Relaxed surfaces of MoSCuBr (P63/m)

Miller indices refer to the conventional cell with roughly a = 12.3 Å, c = 4.3 Å. A slab's termination, or an adsorbate's site, needn't be the most stable one. Unless it was free, the lattice is the bulk crystal's, which may come from another functional.

A (10-10) slab (6 Br, 6 Cu, 6 Mo and 6 S atoms), relaxed in RPBE:
24
Lattice="4.39 0 0 0 12.8361 0 0 0 26.1711" pbc="T T F"
Br 1.097 5.12 7.273
Br 3.292 8.441 7.479
Cu 3.292 5.927 8.18
Cu 1.097 7.527 8.277
S 3.292 5.172 10.466
S 1.097 7.975 10.64
Br 3.292 0.448 11.597
Mo 1.097 5.717 11.686
Mo 3.292 7.281 11.779
Cu 1.097 1.234 12.653
S 1.097 3.517 12.902
Mo 3.292 4.849 12.991
Mo 1.097 7.987 13.18
S 3.292 9.319 13.269
Cu 3.292 11.602 13.518
Mo 1.097 5.555 14.392
Mo 3.292 7.119 14.485
Br 1.097 12.388 14.574
S 3.292 4.862 15.531
S 1.097 7.664 15.705
Cu 3.292 5.309 17.894
Cu 1.097 6.909 17.991
Br 1.097 4.395 18.692
Br 3.292 7.716 18.898

A (10-10) slab with H added as an adsorbate (12 Br, 12 Cu, 1 H, 12 Mo and 12 S atoms), relaxed in RPBE with the first 28 atoms held:
49
Lattice="8.78 0 0 0 12.8361 0 0 0 26.1711" pbc="T T F"
Br 1.097 5.12 6.023
Br 5.487 5.12 6.023
Br 3.292 8.441 6.229
Br 7.682 8.441 6.229
Cu 3.292 5.927 6.93
Cu 7.682 5.927 6.93
Cu 1.097 7.527 7.027
Cu 5.487 7.527 7.027
S 3.292 5.172 9.216
S 7.682 5.172 9.216
S 1.097 7.975 9.39
S 5.487 7.975 9.39
Br 3.292 0.448 10.347
Br 7.682 0.448 10.347
Mo 1.097 5.717 10.436
Mo 5.487 5.717 10.436
Mo 3.292 7.281 10.529
Mo 7.682 7.281 10.529
Cu 1.097 1.234 11.403
Cu 5.487 1.234 11.403
S 1.097 3.517 11.652
S 5.487 3.517 11.652
Mo 3.292 4.849 11.741
Mo 7.682 4.849 11.741
Mo 1.097 7.987 11.93
Mo 5.487 7.987 11.93
S 3.292 9.319 12.019
S 7.682 9.319 12.019
Cu 3.294 11.601 12.264
Cu 7.682 11.602 12.268
Mo 1.109 5.565 13.15
Mo 5.485 5.557 13.149
Mo 3.294 7.122 13.235
Mo 7.68 7.12 13.238
Br 1.098 12.39 13.332
Br 5.488 12.386 13.332
S 3.274 4.833 14.227
S 7.686 4.804 14.284
S 5.496 7.697 14.431
S 1.126 7.751 14.447
Cu 0.184 6.147 15.885
Cu 3.807 4.219 16.322
Cu 6.64 4.709 16.314
Cu 5.328 7.614 16.66
Br 5.478 2.889 17.283
Br 1.87 5.181 17.528
Br 7.282 6.705 17.711
H 2.739 6.952 17.86
Br 3.461 8.312 18.049

A (10-10) slab (12 Br, 12 Cu, 12 Mo and 12 S atoms), relaxed in RPBE with the first 28 atoms held:
48
Lattice="8.78 0 0 0 12.8361 0 0 0 26.1711" pbc="T T F"
Br 1.097 5.12 6.023
Br 5.487 5.12 6.023
Br 3.292 8.441 6.229
Br 7.682 8.441 6.229
Cu 3.292 5.927 6.93
Cu 7.682 5.927 6.93
Cu 1.097 7.527 7.027
Cu 5.487 7.527 7.027
S 3.292 5.172 9.216
S 7.682 5.172 9.216
S 1.097 7.975 9.39
S 5.487 7.975 9.39
Br 3.292 0.448 10.347
Br 7.682 0.448 10.347
Mo 1.097 5.717 10.436
Mo 5.487 5.717 10.436
Mo 3.292 7.281 10.529
Mo 7.682 7.281 10.529
Cu 1.097 1.234 11.403
Cu 5.487 1.234 11.403
S 1.097 3.517 11.652
S 5.487 3.517 11.652
Mo 3.292 4.849 11.741
Mo 7.682 4.849 11.741
Mo 1.097 7.987 11.93
Mo 5.487 7.987 11.93
S 3.292 9.319 12.019
S 7.682 9.319 12.019
Cu 3.296 11.605 12.278
Cu 7.682 11.607 12.277
Mo 5.486 5.548 13.151
Mo 1.111 5.555 13.156
Mo 3.292 7.125 13.246
Mo 7.681 7.123 13.245
Br 1.098 12.39 13.321
Br 5.49 12.394 13.314
S 3.293 4.844 14.244
S 7.667 4.819 14.285
S 1.128 7.738 14.449
S 5.492 7.691 14.409
Cu 0.18 6.158 15.899
Cu 3.497 4.093 16.428
Cu 6.658 4.733 16.397
Cu 5.52 8.405 16.609
Br 5.396 2.851 17.018
Br 4.203 10.121 17.243
Br 1.557 4.919 17.478
Br 7.1 6.842 17.556

A (10-10) slab with CO added as an adsorbate (12 Br, 1 C, 12 Cu, 12 Mo, 1 O and 12 S atoms), relaxed in RPBE with the first 28 atoms held:
50
Lattice="8.78 0 0 0 12.8361 0 0 0 26.1711" pbc="T T F"
Br 1.097 5.12 6.023
Br 5.487 5.12 6.023
Br 3.292 8.441 6.229
Br 7.682 8.441 6.229
Cu 3.292 5.927 6.93
Cu 7.682 5.927 6.93
Cu 1.097 7.527 7.027
Cu 5.487 7.527 7.027
S 3.292 5.172 9.216
S 7.682 5.172 9.216
S 1.097 7.975 9.39
S 5.487 7.975 9.39
Br 3.292 0.448 10.347
Br 7.682 0.448 10.347
Mo 1.097 5.717 10.436
Mo 5.487 5.717 10.436
Mo 3.292 7.281 10.529
Mo 7.682 7.281 10.529
Cu 1.097 1.234 11.403
Cu 5.487 1.234 11.403
S 1.097 3.517 11.652
S 5.487 3.517 11.652
Mo 3.292 4.849 11.741
Mo 7.682 4.849 11.741
Mo 1.097 7.987 11.93
Mo 5.487 7.987 11.93
S 3.292 9.319 12.019
S 7.682 9.319 12.019
Cu 3.293 11.602 12.268
Cu 7.682 11.602 12.269
Mo 1.097 5.55 13.157
Mo 5.487 5.568 13.157
Mo 3.291 7.135 13.253
Mo 7.684 7.135 13.253
Br 1.098 12.379 13.314
Br 5.488 12.386 13.318
S 3.299 4.868 14.261
S 7.676 4.869 14.263
S 5.487 7.713 14.399
S 1.098 7.643 14.489
Cu 3.154 4.467 16.585
Cu 7.901 4.49 16.588
Cu 1.097 6.887 16.71
Br 3.176 2.166 17.025
Br 8.01 2.192 17.034
Br 3.239 6.566 17.656
Br 7.734 6.583 17.658
Cu 1.211 2.837 18.281
C 1.223 3.558 19.959
O 1.235 4 21.017

A (10-10) slab with CO added as an adsorbate (12 Br, 1 C, 12 Cu, 12 Mo, 1 O and 12 S atoms), relaxed in RPBE with the first 28 atoms held:
50
Lattice="8.78 0 0 0 12.8361 0 0 0 26.1711" pbc="T T F"
Br 1.097 5.12 6.023
Br 5.487 5.12 6.023
Br 3.292 8.441 6.229
Br 7.682 8.441 6.229
Cu 3.292 5.927 6.93
Cu 7.682 5.927 6.93
Cu 1.097 7.527 7.027
Cu 5.487 7.527 7.027
S 3.292 5.172 9.216
S 7.682 5.172 9.216
S 1.097 7.975 9.39
S 5.487 7.975 9.39
Br 3.292 0.448 10.347
Br 7.682 0.448 10.347
Mo 1.097 5.717 10.436
Mo 5.487 5.717 10.436
Mo 3.292 7.281 10.529
Mo 7.682 7.281 10.529
Cu 1.097 1.234 11.403
Cu 5.487 1.234 11.403
S 1.097 3.517 11.652
S 5.487 3.517 11.652
Mo 3.292 4.849 11.741
Mo 7.682 4.849 11.741
Mo 1.097 7.987 11.93
Mo 5.487 7.987 11.93
S 3.292 9.319 12.019
S 7.682 9.319 12.019
Cu 3.306 11.596 12.249
Cu 7.674 11.599 12.255
Mo 1.105 5.542 13.165
Mo 5.474 5.54 13.158
Mo 3.295 7.112 13.241
Mo 7.686 7.119 13.246
Br 1.101 12.384 13.309
Br 5.49 12.387 13.328
S 3.286 4.821 14.215
S 7.719 4.8 14.256
S 1.097 7.702 14.417
S 5.471 7.713 14.447
Cu 6.478 6.062 15.857
Cu 1.157 8.702 16.638
C 0.754 10.497 16.818
O 0.514 11.593 17.047
Br 5.316 4.637 17.425
Br 7.941 7.351 17.631
Br 3.183 7.924 17.762
Cu 3.147 5.561 18.057
Cu 0.52 5.627 18.316
Br 1.762 3.837 18.961
